Relaxed surfaces of Al2Zn3Te6 (C2)

Miller indices refer to the conventional cell with roughly a = 13.5 Å, b = 6.0 Å, c = 8.5 Å, beta = 108.4°. A slab's termination, or an adsorbate's site, needn't be the most stable one. Unless it was free, the lattice is the bulk crystal's, which may come from another functional.

A (20-1) slab (4 Al, 12 Te and 6 Zn atoms), relaxed in r2SCAN+rVV10:
22
Lattice="5.9937 0 0 2.9968 8.9399 0 0 0 26.3604" pbc="T T F"
Te 4.48 1.498 8.536
Te 1.71 4.198 8.521
Te 4.292 7.728 8.512
Zn 6.052 6.02 8.665
Al 2.985 0.115 10.146
Al 6.03 2.836 10.113
Zn 2.956 5.993 10.117
Te 4.547 4.459 11.649
Te 7.512 7.539 11.672
Te 1.376 1.37 11.823
Zn 3.018 2.9 13.172
Zn 6.015 6.04 13.188
Te 4.373 7.57 14.537
Te 4.515 1.401 14.688
Te 1.55 4.48 14.711
Zn 5.953 2.947 16.243
Al 3.033 6.104 16.248
Al 5.982 8.825 16.214
Zn 3.055 2.92 17.695
Te 1.295 1.211 17.849
Te 4.707 4.742 17.84
Te 7.477 7.442 17.825

A (20-1) slab (4 Al, 12 Te and 6 Zn atoms), relaxed in r2SCAN+rVV10 with the first 8 atoms held:
22
Lattice="5.9937 0 0 2.9968 8.9399 0 0 0 26.4844" pbc="T T F"
Zn 3.022 3.062 11.764
Zn 3.022 8.836 11.791
Te 7.402 4.558 13.226
Te 4.591 7.301 13.194
Te 4.495 1.47 13.29
Al 6.048 2.977 14.84
Al 3.051 5.93 14.779
Zn 5.824 8.923 14.809
Te 4.349 1.559 6.926
Te 4.666 7.312 7.033
Al 6.106 8.926 8.487
Zn 5.512 2.536 8.896
Al 3.509 6.375 9.039
Te 1.552 1.434 10.226
Te 7.436 7.356 10.264
Te 4.688 4.521 10.388
Te 7.517 7.45 16.313
Te 4.404 4.336 16.408
Te 1.597 1.633 16.459
Zn 5.594 6.286 17.675
Zn 3.475 8.589 17.69
Te 4.56 7.44 19.615

A (10-2) slab (10 Al, 30 Te and 15 Zn atoms), relaxed in r2SCAN+rVV10:
55
Lattice="5.9937 0 0 0 25.5305 0 0 0 23.0859" pbc="T T F"
Te 4.338 12.712 6.712
Te 4.534 4.248 7.057
Te 4.443 21.187 7.074
Te 4.549 25.488 7.087
Te 4.585 8.482 7.166
Te 4.505 16.965 7.194
Zn 3.349 2.123 7.803
Zn 3.305 10.681 7.768
Al 3.38 14.775 7.781
Al 3.401 23.288 7.838
Zn 3.274 6.352 7.874
Te 1.553 19.045 9.196
Al 5.97 16.979 9.319
Zn 5.799 20.974 9.276
Zn 5.814 4.287 9.351
Al 5.965 8.465 9.405
Te 1.31 10.741 9.423
Te 1.314 14.649 9.379
Zn 5.829 25.445 9.43
Te 1.38 2.095 9.454
Te 1.377 23.276 9.461
Te 1.437 6.325 9.634
Te 4.49 12.637 11.404
Te 4.338 8.315 11.511
Al 2.945 10.546 11.478
Zn 2.925 14.754 11.454
Te 4.437 16.925 11.529
Zn 2.702 19.038 11.543
Al 2.945 1.999 11.608
Te 4.338 4.23 11.575
Te 4.437 21.151 11.557
Zn 2.925 23.321 11.631
Te 4.49 25.438 11.682
Te 1.437 6.219 13.452
Te 1.38 10.449 13.632
Te 1.377 14.8 13.625
Te 1.31 1.804 13.663
Al 5.965 4.08 13.681
Zn 5.814 8.257 13.735
Zn 5.829 12.63 13.656
Te 1.314 23.426 13.706
Zn 5.799 17.101 13.81
Al 5.97 21.097 13.767
Te 1.553 19.03 13.889
Zn 3.274 6.192 15.212
Al 3.401 14.787 15.248
Zn 3.305 1.863 15.317
Zn 3.349 10.422 15.283
Al 3.38 23.3 15.305
Te 4.585 4.062 15.92
Te 4.505 21.11 15.892
Te 4.534 8.296 16.029
Te 4.549 12.587 15.999
Te 4.443 16.888 16.012
Te 4.338 25.363 16.374

A (21-1) slab (10 Al, 30 Te and 15 Zn atoms), relaxed in r2SCAN+rVV10 with the first 11 atoms held:
55
Lattice="10.3964 0 0 0.1655 14.6633 0 0 0 23.0438" pbc="T T F"
Te 4.218 1.247 11.401
Zn 10.284 3.548 11.393
Zn 6.858 1.264 11.521
Zn 3.538 5.989 11.541
Te 0.884 6.057 11.511
Te 4.367 8.508 11.515
Al 7.028 8.527 11.531
Te 8.055 10.916 11.511
Te 0.928 13.244 11.497
Al 3.567 13.413 11.573
Te 7.702 3.725 11.651
Te 4.357 1.151 6.541
Te 4.418 8.553 7.001
Te 7.874 10.965 7.016
Te 7.664 3.8 7.147
Te 0.804 6.148 7.119
Te 0.94 13.529 7.179
Zn 6.56 1.47 7.654
Zn 3.535 13.86 7.693
Al 3.275 6.503 7.814
Al 10.202 11.259 7.84
Zn 10.124 3.902 7.868
Te 7.706 7.421 9.233
Zn 3.533 9.635 9.164
Zn 10.336 7.355 9.328
Zn 7.149 11.965 9.281
Al 10.38 0.036 9.426
Te 1.105 2.384 9.371
Te 4.266 4.658 9.354
Al 6.931 4.911 9.424
Te 4.479 12.156 9.406
Te 7.901 14.589 9.415
Te 0.934 9.772 9.577
Te 0.883 9.742 13.472
Zn 6.84 12.075 13.54
Te 0.845 2.337 13.606
Te 4.538 4.776 13.636
Te 7.739 7.053 13.619
Te 7.923 14.606 13.631
Al 3.511 2.362 13.713
Al 10.364 7.303 13.69
Zn 3.561 9.79 13.751
Te 4.27 12.306 13.828
Zn 0.22 14.459 13.765
Zn 3.236 6.352 15.166
Zn 6.696 8.798 15.203
Al 10.158 11.289 15.21
Al 6.692 1.607 15.349
Zn 10.096 3.844 15.356
Te 4.243 1.215 15.899
Te 0.747 6.169 15.916
Te 7.701 11.048 15.922
Te 4.262 8.571 15.975
Te 0.935 13.346 15.975
Te 7.877 3.492 16.483

A (11-1) slab (6 Al, 18 Te and 9 Zn atoms), relaxed in r2SCAN+rVV10 with the first 11 atoms held:
33
Lattice="7.3958 0 0 2.401 9.118 0 0 0 28.081" pbc="T T F"
Te 8.626 5.545 11.948
Zn 7.416 7.907 11.954
Al 1.232 0.697 12.778
Te 4.924 7.488 12.758
Te 6.15 0.511 13.545
Te 2.647 2.32 14.296
Al 1.262 4.569 14.424
Te 6.146 4.125 15.082
Zn 4.899 6.452 15.202
Zn 8.72 8.4 15.831
Te 2.492 6.096 16.133
Te 3.61 2.68 7.012
Te 7.355 4.731 7.799
Zn 2.598 4.836 7.794
Al 6.159 6.828 8.615
Te 3.605 7.049 8.68
Al 3.677 2.001 9.46
Te 7.534 8.83 9.459
Te 1.201 1.508 10.285
Zn 7.322 3.825 10.317
Zn 3.731 5.796 11.041
Te 4.911 3.484 11.269
Zn 2.605 1.386 16.748
Te 6.21 8.132 16.823
Te 7.48 1.015 17.548
Al 6.242 3.431 17.626
Te 3.672 3.224 18.34
Te 7.558 4.776 19.34
Al 6.181 6.964 19.279
Zn 2.398 8.55 19.612
Zn 4.437 1.33 19.705
Te 3.882 6.708 20.336
Te 7.583 8.517 21.014
